Relaxed structures: P4mm BaTiO3(100) on R-3m YOF(0001)

5 cells of BaTiO3(100) on 6 of YOF(0001), with [010] along [1-210]; the film is strained by −2.6% and −4.8% in the plane and +3.0% along its normal. The learned potential PET-MAD placed the film on the substrate, for up to three pairs of terminations. DFT then relaxed up to 6 Å on each side of the interface, with the rest of the substrate held and the rest of the film rigid, and the same atoms of each slab alone.

The interface (25 Ba, 36 F, 111 O, 25 Ti and 36 Y atoms), relaxed in r2SCAN+rVV10:
233
Lattice="3.786 0 0 0 19.6728 0 0 0 51.84" pbc="T T F"
F 1.896 1.097 6.544
F 0.003 4.375 6.544
F 1.896 7.654 6.544
F 0.003 10.933 6.544
F 1.896 14.212 6.544
F 0.003 17.491 6.544
Y 0 2.186 7.607
Y 1.893 5.464 7.607
Y 0 8.743 7.607
Y 1.893 12.022 7.607
Y 0 15.301 7.607
Y 1.893 18.579 7.607
O 0.002 0 8.178
O 1.895 3.279 8.178
O 0.002 6.558 8.178
O 1.895 9.836 8.178
O 0.002 13.115 8.178
O 1.895 16.394 8.178
O 0.001 2.186 9.863
O 1.894 5.465 9.863
O 0.001 8.744 9.863
O 1.894 12.023 9.863
O 0.001 15.302 9.863
O 1.894 18.58 9.863
Y 3.785 0.001 10.425
Y 1.892 3.279 10.425
Y 3.785 6.558 10.425
Y 1.892 9.837 10.425
Y 3.785 13.116 10.425
Y 1.892 16.395 10.425
F 1.893 1.093 11.485
F 0 4.372 11.485
F 1.893 7.651 11.485
F 0 10.929 11.485
F 1.893 14.208 11.485
F 0 17.487 11.485
F 0 0 12.841
F 1.893 3.279 12.841
F 0 6.558 12.841
F 1.893 9.836 12.841
F 0 13.115 12.841
F 1.893 16.394 12.841
Y 1.893 1.093 13.887
Y 0 4.372 13.887
Y 1.893 7.651 13.887
Y 0 10.929 13.887
Y 1.893 14.208 13.887
Y 0 17.487 13.887
O 0 2.186 14.443
O 1.893 5.465 14.443
O 0 8.743 14.443
O 1.893 12.022 14.443
O 0 15.301 14.443
O 1.893 18.58 14.443
O 1.893 1.093 16.16
O 0 4.372 16.16
O 1.893 7.651 16.16
O 0 10.929 16.16
O 1.893 14.208 16.16
O 0 17.487 16.16
Y 0 2.186 16.716
Y 1.893 5.465 16.716
Y 0 8.743 16.716
Y 1.893 12.022 16.716
Y 0 15.301 16.716
Y 1.893 18.58 16.716
F 0 0 17.762
F 1.893 3.279 17.762
F 0 6.558 17.762
F 1.893 9.836 17.762
F 0 13.115 17.762
F 1.893 16.394 17.762
F 0.002 2.194 19.107
F 1.893 5.483 19.126
F 0 15.282 19.14
F 1.894 18.567 19.113
F 0.001 8.755 19.153
F 1.895 12.016 19.158
Y 1.894 3.279 20.139
Y 0.004 19.669 20.137
Y 0 6.564 20.18
Y 1.899 9.841 20.216
Y 0 13.117 20.22
Y 1.893 16.383 20.177
O 1.898 1.093 20.685
O 0 4.375 20.71
O 0 17.484 20.717
O 1.893 7.651 20.767
O 0.007 10.932 20.795
O 1.893 14.204 20.779
O 0.01 0.016 22.369
O 1.89 3.263 22.374
O 0.003 6.532 22.439
O 1.89 16.414 22.422
O 1.901 9.824 22.481
O 0.001 13.133 22.489
Y 1.892 1.095 22.93
Y 0.007 4.333 22.948
Y 1.885 7.611 23.02
Y 0.019 10.927 23.046
Y 1.881 14.243 23.049
Y 0.009 17.525 22.959
F 3.742 2.15 24.006
F 1.931 5.366 24.038
F 1.947 18.636 23.982
F 3.768 8.696 24.08
F 1.929 12.056 24.096
F 3.741 15.4 24.07
O 1.201 14.47 26.843
Ba 3.087 0.714 26.86
O 1.193 2.688 26.868
Ba 3.05 4.662 26.868
O 1.179 6.64 26.867
Ba 3.086 8.589 26.891
O 1.167 10.55 26.866
Ba 3.063 12.512 26.865
Ba 3.073 16.427 26.866
O 1.159 18.411 26.877
O 1.179 0.719 28.808
Ti 1.182 2.674 28.806
O 3.077 2.688 28.837
O 1.183 4.658 28.812
Ti 1.178 6.612 28.821
O 3.072 6.62 28.843
O 1.176 8.593 28.838
Ti 1.178 10.546 28.819
O 3.069 10.564 28.843
O 1.184 12.524 28.823
Ti 1.184 14.473 28.817
O 3.079 14.491 28.826
O 1.179 16.449 28.813
Ti 1.177 18.409 28.803
O 3.067 18.425 28.845
Ba 3.073 0.703 30.907
O 1.182 2.689 30.907
Ba 3.074 4.635 30.909
O 1.18 6.623 30.906
Ba 3.072 8.575 30.913
O 1.179 10.561 30.909
Ba 3.074 12.509 30.91
O 1.183 14.49 30.896
Ba 3.074 16.449 30.907
O 1.178 18.425 30.913
O 1.18 0.777 32.941
Ti 1.18 2.611 32.941
O 3.073 2.751 32.941
O 1.18 4.711 32.941
Ti 1.18 6.545 32.941
O 3.073 6.685 32.941
O 1.18 8.646 32.941
Ti 1.18 10.48 32.941
O 3.073 10.62 32.941
O 1.18 12.58 32.941
Ti 1.18 14.415 32.941
O 3.073 14.555 32.941
O 1.18 16.515 32.941
Ti 1.18 18.349 32.941
O 3.073 18.489 32.941
Ba 3.074 0.697 34.988
O 1.18 2.696 34.988
Ba 3.074 4.631 34.988
O 1.18 6.631 34.988
Ba 3.074 8.566 34.988
O 1.18 10.565 34.988
Ba 3.074 12.5 34.988
O 1.18 14.5 34.988
Ba 3.074 16.435 34.988
O 1.18 18.434 34.988
O 1.18 0.777 37.036
Ti 1.18 2.611 37.036
O 3.073 2.751 37.036
O 1.18 4.711 37.036
Ti 1.18 6.545 37.036
O 3.073 6.685 37.036
O 1.18 8.646 37.036
Ti 1.18 10.48 37.036
O 3.073 10.62 37.036
O 1.18 12.58 37.036
Ti 1.18 14.415 37.036
O 3.073 14.555 37.036
O 1.18 16.515 37.036
Ti 1.18 18.349 37.036
O 3.073 18.489 37.036
Ba 3.074 0.697 39.083
O 1.18 2.696 39.082
Ba 3.074 4.631 39.083
O 1.18 6.631 39.082
Ba 3.074 8.566 39.083
O 1.18 10.565 39.082
Ba 3.074 12.5 39.083
O 1.18 14.5 39.082
Ba 3.074 16.435 39.083
O 1.18 18.434 39.082
O 1.183 0.772 41.112
Ti 1.175 2.618 41.098
O 3.076 2.749 41.124
O 1.183 4.707 41.112
Ti 1.175 6.553 41.098
O 3.076 6.683 41.124
O 1.183 8.641 41.112
Ti 1.175 10.487 41.098
O 3.076 10.618 41.124
O 1.183 12.576 41.112
Ti 1.175 14.422 41.098
O 3.076 14.552 41.124
O 1.183 16.51 41.112
Ti 1.175 18.356 41.098
O 3.076 18.487 41.124
Ba 3.074 0.702 43.22
O 1.182 2.699 43.161
Ba 3.074 4.636 43.22
O 1.182 6.634 43.161
Ba 3.074 8.571 43.22
O 1.182 10.569 43.161
Ba 3.074 12.505 43.22
O 1.182 14.503 43.161
Ba 3.074 16.44 43.22
O 1.182 18.438 43.161
Ti 1.179 2.611 45.082
Ti 1.179 6.546 45.082
Ti 1.179 10.48 45.082
Ti 1.179 14.415 45.082
Ti 1.179 18.349 45.082
O 1.186 0.814 45.178
O 1.186 4.749 45.178
O 1.186 8.683 45.178
O 1.186 12.618 45.178
O 1.186 16.552 45.178
O 3.08 2.782 45.277
O 3.08 6.716 45.277
O 3.08 10.651 45.277
O 3.08 14.585 45.277
O 3.08 18.52 45.277

The strained slab of P4mm BaTiO3(100) alone (25 Ba, 75 O and 25 Ti atoms), relaxed in r2SCAN+rVV10:
125
Lattice="3.786 0 0 0 19.6728 0 0 0 32" pbc="T T F"
Ba 3.08 0.714 6.795
O 1.187 2.68 6.795
Ba 3.08 4.649 6.795
O 1.187 6.615 6.795
Ba 3.08 8.584 6.795
O 1.187 10.55 6.795
Ba 3.08 12.518 6.795
O 1.187 14.484 6.795
Ba 3.08 16.453 6.795
O 1.187 18.419 6.795
O 1.187 0.71 8.742
Ti 1.188 2.685 8.74
O 1.187 4.645 8.742
Ti 1.188 6.62 8.74
O 1.187 8.579 8.742
Ti 1.188 10.554 8.74
O 1.187 12.514 8.742
Ti 1.188 14.489 8.74
O 1.187 16.448 8.742
Ti 1.188 18.424 8.74
O 3.079 2.675 8.763
O 3.079 6.61 8.763
O 3.079 10.545 8.763
O 3.079 14.479 8.763
O 3.079 18.414 8.763
Ba 3.08 0.705 10.835
O 1.187 2.686 10.829
Ba 3.08 4.639 10.835
O 1.187 6.62 10.829
Ba 3.08 8.574 10.835
O 1.187 10.555 10.829
Ba 3.08 12.508 10.835
O 1.187 14.489 10.829
Ba 3.08 16.443 10.835
O 1.187 18.424 10.829
O 1.187 0.774 12.864
Ti 1.187 2.608 12.865
O 3.08 2.748 12.864
O 1.187 4.709 12.864
Ti 1.187 6.543 12.865
O 3.08 6.683 12.864
O 1.187 8.643 12.864
Ti 1.187 10.477 12.865
O 3.08 10.617 12.864
O 1.187 12.578 12.864
Ti 1.187 14.412 12.865
O 3.08 14.552 12.864
O 1.187 16.512 12.864
Ti 1.187 18.347 12.865
O 3.08 18.487 12.864
Ba 3.08 0.694 14.912
O 1.187 2.694 14.911
Ba 3.08 4.629 14.912
O 1.187 6.628 14.911
Ba 3.08 8.563 14.912
O 1.187 10.563 14.911
Ba 3.08 12.498 14.912
O 1.187 14.497 14.911
Ba 3.08 16.432 14.912
O 1.187 18.432 14.911
O 1.187 0.774 16.959
Ti 1.187 2.608 16.96
O 3.08 2.748 16.959
O 1.187 4.709 16.959
Ti 1.187 6.543 16.96
O 3.08 6.683 16.959
O 1.187 8.643 16.959
Ti 1.187 10.477 16.96
O 3.08 10.617 16.959
O 1.187 12.578 16.959
Ti 1.187 14.412 16.96
O 3.08 14.552 16.959
O 1.187 16.512 16.959
Ti 1.187 18.347 16.96
O 3.08 18.487 16.959
Ba 3.08 0.694 19.006
O 1.187 2.694 19.006
Ba 3.08 4.629 19.006
O 1.187 6.628 19.006
Ba 3.08 8.563 19.006
O 1.187 10.563 19.006
Ba 3.08 12.498 19.006
O 1.187 14.497 19.006
Ba 3.08 16.432 19.006
O 1.187 18.432 19.006
O 1.19 0.77 21.036
Ti 1.182 2.615 21.022
O 3.083 2.746 21.047
O 1.19 4.704 21.036
Ti 1.182 6.55 21.022
O 3.083 6.681 21.047
O 1.19 8.639 21.036
Ti 1.182 10.485 21.022
O 3.083 10.615 21.047
O 1.19 12.573 21.036
Ti 1.182 14.419 21.022
O 3.083 14.55 21.047
O 1.19 16.508 21.036
Ti 1.182 18.354 21.022
O 3.083 18.485 21.047
Ba 3.081 0.699 23.143
O 1.188 2.697 23.085
Ba 3.081 4.633 23.143
O 1.188 6.631 23.085
Ba 3.081 8.568 23.143
O 1.188 10.566 23.085
Ba 3.081 12.503 23.143
O 1.188 14.501 23.085
Ba 3.081 16.437 23.143
O 1.188 18.435 23.085
Ti 1.185 2.608 25.006
Ti 1.185 6.543 25.006
Ti 1.185 10.478 25.006
Ti 1.185 14.412 25.006
Ti 1.185 18.347 25.006
O 1.192 0.812 25.102
O 1.192 4.746 25.102
O 1.192 8.681 25.102
O 1.192 12.615 25.102
O 1.192 16.55 25.102
O 3.087 2.779 25.2
O 3.087 6.714 25.2
O 3.087 10.648 25.2
O 3.087 14.583 25.2
O 3.087 18.517 25.2

The interface (25 Ba, 36 F, 111 O, 25 Ti and 36 Y atoms), relaxed in r2SCAN+rVV10:
233
Lattice="3.786 0 0 0 19.6728 0 0 0 51.2" pbc="T T F"
F 1.896 1.097 6.532
F 0.003 4.375 6.532
F 1.896 7.654 6.532
F 0.003 10.933 6.532
F 1.896 14.212 6.532
F 0.003 17.491 6.532
Y 0 2.186 7.594
Y 1.893 5.464 7.594
Y 0 8.743 7.594
Y 1.893 12.022 7.594
Y 0 15.301 7.594
Y 1.893 18.579 7.594
O 0.002 0 8.165
O 1.895 3.279 8.165
O 0.002 6.558 8.165
O 1.895 9.836 8.165
O 0.002 13.115 8.165
O 1.895 16.394 8.165
O 0.001 2.186 9.85
O 1.894 5.465 9.85
O 0.001 8.744 9.85
O 1.894 12.023 9.85
O 0.001 15.302 9.85
O 1.894 18.58 9.85
Y 3.785 0.001 10.413
Y 1.892 3.279 10.413
Y 3.785 6.558 10.413
Y 1.892 9.837 10.413
Y 3.785 13.116 10.413
Y 1.892 16.395 10.413
F 1.893 1.093 11.472
F 0 4.372 11.472
F 1.893 7.651 11.472
F 0 10.929 11.472
F 1.893 14.208 11.472
F 0 17.487 11.472
F 0 0 12.828
F 1.893 3.279 12.828
F 0 6.558 12.828
F 1.893 9.836 12.828
F 0 13.115 12.828
F 1.893 16.394 12.828
Y 1.893 1.093 13.875
Y 0 4.372 13.875
Y 1.893 7.651 13.875
Y 0 10.929 13.875
Y 1.893 14.208 13.875
Y 0 17.487 13.875
O 0 2.186 14.43
O 1.893 5.465 14.43
O 0 8.743 14.43
O 1.893 12.022 14.43
O 0 15.301 14.43
O 1.893 18.58 14.43
O 1.893 1.093 16.147
O 0 4.372 16.147
O 1.893 7.651 16.147
O 0 10.929 16.147
O 1.893 14.208 16.147
O 0 17.487 16.147
Y 0 2.186 16.703
Y 1.893 5.465 16.703
Y 0 8.743 16.703
Y 1.893 12.022 16.703
Y 0 15.301 16.703
Y 1.893 18.58 16.703
F 0 0 17.749
F 1.893 3.279 17.749
F 0 6.558 17.749
F 1.893 9.836 17.749
F 0 13.115 17.749
F 1.893 16.394 17.749
F 1.893 5.431 19.126
F 0.001 8.729 19.077
F 1.894 12.05 19.081
F 0 15.324 19.113
F 0 2.145 19.162
F 1.893 18.624 19.176
Y 0.001 6.543 20.144
Y 1.894 9.847 20.097
Y 0.001 13.098 20.125
Y 1.893 3.272 20.221
Y 1.893 16.416 20.16
Y 0 0.014 20.278
O 0.002 10.932 20.636
O 1.894 7.659 20.663
O 1.894 14.214 20.695
O 0 4.332 20.75
O 0 17.489 20.763
O 1.893 1.119 20.883
O 1.895 9.885 22.316
O 0.002 6.525 22.36
O 0.001 13.075 22.375
O 1.893 16.378 22.417
O 1.893 3.409 22.543
O 0.001 19.61 22.558
Y 1.895 7.753 22.898
Y 0.002 10.884 22.946
Y 1.894 14.171 22.895
Y 0 4.433 23.013
Y 0 17.406 23.031
Y 1.893 1.103 23.161
F 0.002 8.724 23.76
F 0 2.235 23.94
F 3.785 15.223 23.926
F 1.895 11.888 23.962
F 1.897 5.917 24.246
F 1.895 18.441 24.184
O 0.005 10.798 25.64
O 1.898 0.823 25.95
O 1.898 8.399 25.931
Ti 1.899 11.086 26.022
Ti 1.901 6.65 26.182
O 1.899 4.544 26.337
O 0.005 6.51 26.33
O 1.899 12.85 26.292
O 1.899 16.599 26.288
O 0.005 18.529 26.258
Ti 1.9 18.665 26.262
Ti 1.9 2.779 26.538
O 0.007 14.659 26.547
O 0.007 2.675 26.558
Ti 1.901 14.81 26.571
O 1.899 10.71 27.826
Ba 0.006 8.79 27.91
Ba 0.007 4.791 28.306
O 1.899 6.783 28.337
Ba 0.007 12.672 28.322
Ba 0.007 16.728 28.318
O 1.899 18.63 28.29
Ba 0.007 0.822 28.357
O 1.9 2.737 28.445
O 1.9 14.694 28.455
Ti 1.9 6.866 30.243
O 1.899 8.779 30.325
O 0.006 10.674 30.276
O 1.9 0.812 30.429
O 0.007 2.783 30.445
Ti 1.901 2.916 30.433
O 1.9 4.777 30.376
O 0.006 6.784 30.381
O 1.899 12.595 30.372
O 0.006 14.582 30.445
Ti 1.901 14.717 30.424
O 1.9 16.582 30.422
O 0.006 18.529 30.412
Ti 1.9 18.645 30.441
Ti 1.9 10.712 30.52
Ba 0.007 0.899 32.442
O 1.9 2.834 32.441
Ba 0.007 4.834 32.442
O 1.9 6.768 32.441
Ba 0.007 8.768 32.442
O 1.9 10.703 32.441
Ba 0.007 12.703 32.442
O 1.9 14.638 32.441
Ba 0.007 16.637 32.442
O 1.9 18.572 32.441
O 1.9 0.819 34.489
O 0.006 2.779 34.489
Ti 1.9 2.919 34.49
O 1.9 4.753 34.489
O 0.006 6.714 34.489
Ti 1.9 6.854 34.49
O 1.9 8.688 34.489
O 0.006 10.648 34.489
Ti 1.9 10.788 34.49
O 1.9 12.623 34.489
O 0.006 14.583 34.489
Ti 1.9 14.723 34.49
O 1.9 16.557 34.489
O 0.006 18.517 34.489
Ti 1.9 18.657 34.49
Ba 0.007 0.899 36.536
O 1.9 2.834 36.536
Ba 0.007 4.834 36.536
O 1.9 6.768 36.536
Ba 0.007 8.768 36.536
O 1.9 10.703 36.536
Ba 0.007 12.703 36.536
O 1.9 14.638 36.536
Ba 0.007 16.637 36.536
O 1.9 18.572 36.536
O 1.9 0.819 38.584
O 0.006 2.779 38.584
Ti 1.9 2.919 38.585
O 1.9 4.753 38.584
O 0.006 6.714 38.584
Ti 1.9 6.854 38.585
O 1.9 8.688 38.584
O 0.006 10.648 38.584
Ti 1.9 10.788 38.585
O 1.9 12.623 38.584
O 0.006 14.583 38.584
Ti 1.9 14.723 38.585
O 1.9 16.557 38.584
O 0.006 18.517 38.584
Ti 1.9 18.657 38.585
Ba 0.006 0.893 40.609
O 1.9 2.84 40.609
Ba 0.006 4.828 40.609
O 1.9 6.775 40.609
Ba 0.006 8.763 40.609
O 1.9 10.709 40.609
Ba 0.006 12.697 40.609
O 1.9 14.644 40.609
Ba 0.006 16.632 40.609
O 1.9 18.578 40.609
O 1.902 0.866 42.707
O 0.008 2.827 42.679
Ti 1.895 2.87 42.704
O 1.902 4.8 42.707
O 0.008 6.762 42.679
Ti 1.895 6.804 42.704
O 1.902 8.735 42.707
O 0.008 10.696 42.679
Ti 1.895 10.739 42.704
O 1.902 12.669 42.707
O 0.008 14.631 42.679
Ti 1.895 14.673 42.704
O 1.902 16.604 42.707
O 0.008 18.566 42.679
Ti 1.895 18.608 42.704
Ba 0.005 0.887 44.649
O 1.9 2.844 44.645
Ba 0.005 4.822 44.649
O 1.9 6.779 44.645
Ba 0.005 8.756 44.649
O 1.9 10.713 44.645
Ba 0.005 12.691 44.649
O 1.9 14.648 44.645
Ba 0.005 16.626 44.649
O 1.9 18.582 44.645

The strained slab of P4mm BaTiO3(100) alone (25 Ba, 75 O and 25 Ti atoms), relaxed in r2SCAN+rVV10:
125
Lattice="3.786 0 0 0 19.6728 0 0 0 32" pbc="T T F"
O 0.011 2.752 6.816
O 0.011 6.687 6.816
O 0.011 10.622 6.818
O 0.011 14.557 6.819
O 0.011 18.491 6.818
O 1.904 0.786 6.905
O 1.904 4.721 6.904
O 1.904 8.655 6.907
O 1.904 12.589 6.906
O 1.904 16.524 6.907
Ti 1.901 2.92 6.991
Ti 1.901 6.854 6.993
Ti 1.902 10.789 6.994
Ti 1.902 14.724 6.994
Ti 1.901 18.659 6.994
Ba 0.009 0.895 8.848
Ba 0.009 4.828 8.848
Ba 0.009 8.763 8.847
Ba 0.009 12.697 8.847
Ba 0.009 16.632 8.848
O 1.903 2.835 8.912
O 1.903 6.769 8.911
O 1.903 10.704 8.912
O 1.903 14.639 8.912
O 1.903 18.574 8.912
O 1.902 0.838 10.966
O 0.009 2.803 10.959
Ti 1.903 2.906 10.974
O 1.902 4.772 10.966
O 0.009 6.737 10.958
Ti 1.902 6.84 10.973
O 1.902 8.707 10.965
O 0.009 10.671 10.958
Ti 1.903 10.775 10.973
O 1.902 12.641 10.965
O 0.009 14.606 10.958
Ti 1.903 14.71 10.973
O 1.902 16.576 10.965
O 0.009 18.54 10.958
Ti 1.903 18.644 10.973
Ba 0.009 0.903 12.995
O 1.902 2.838 12.995
Ba 0.009 4.838 12.995
O 1.902 6.772 12.995
Ba 0.009 8.772 12.995
O 1.902 10.707 12.995
Ba 0.009 12.707 12.995
O 1.902 14.642 12.995
Ba 0.009 16.641 12.995
O 1.902 18.576 12.995
O 1.902 0.823 15.043
O 0.009 2.783 15.043
Ti 1.902 2.923 15.044
O 1.902 4.757 15.043
O 0.009 6.718 15.043
Ti 1.902 6.858 15.044
O 1.902 8.692 15.043
O 0.009 10.652 15.043
Ti 1.902 10.792 15.044
O 1.902 12.627 15.043
O 0.009 14.587 15.043
Ti 1.902 14.727 15.044
O 1.902 16.561 15.043
O 0.009 18.521 15.043
Ti 1.902 18.661 15.044
Ba 0.009 0.903 17.09
O 1.902 2.838 17.09
Ba 0.009 4.838 17.09
O 1.902 6.772 17.09
Ba 0.009 8.772 17.09
O 1.902 10.707 17.09
Ba 0.009 12.707 17.09
O 1.902 14.642 17.09
Ba 0.009 16.641 17.09
O 1.902 18.576 17.09
O 1.902 0.823 19.138
O 0.009 2.783 19.138
Ti 1.902 2.923 19.139
O 1.902 4.757 19.138
O 0.009 6.718 19.138
Ti 1.902 6.858 19.139
O 1.902 8.692 19.138
O 0.009 10.652 19.138
Ti 1.902 10.792 19.139
O 1.902 12.627 19.138
O 0.009 14.587 19.138
Ti 1.902 14.727 19.139
O 1.902 16.561 19.138
O 0.009 18.521 19.138
Ti 1.902 18.661 19.139
Ba 0.008 0.897 21.163
O 1.903 2.844 21.163
Ba 0.008 4.832 21.163
O 1.903 6.778 21.163
Ba 0.008 8.767 21.163
O 1.903 10.713 21.163
Ba 0.008 12.701 21.163
O 1.903 14.648 21.163
Ba 0.008 16.636 21.163
O 1.903 18.582 21.163
O 0.011 2.831 23.233
O 0.011 6.766 23.233
O 0.011 10.7 23.233
O 0.011 14.635 23.233
O 0.011 18.57 23.233
O 1.904 0.87 23.261
Ti 1.897 2.873 23.258
O 1.904 4.804 23.261
Ti 1.897 6.808 23.258
O 1.904 8.739 23.261
Ti 1.897 10.743 23.258
O 1.904 12.673 23.261
Ti 1.897 14.677 23.258
O 1.904 16.608 23.261
Ti 1.897 18.612 23.258
Ba 0.008 0.891 25.203
O 1.902 2.848 25.198
Ba 0.008 4.826 25.203
O 1.902 6.782 25.198
Ba 0.008 8.76 25.203
O 1.902 10.717 25.198
Ba 0.008 12.695 25.203
O 1.902 14.652 25.198
Ba 0.008 16.63 25.203
O 1.902 18.586 25.198
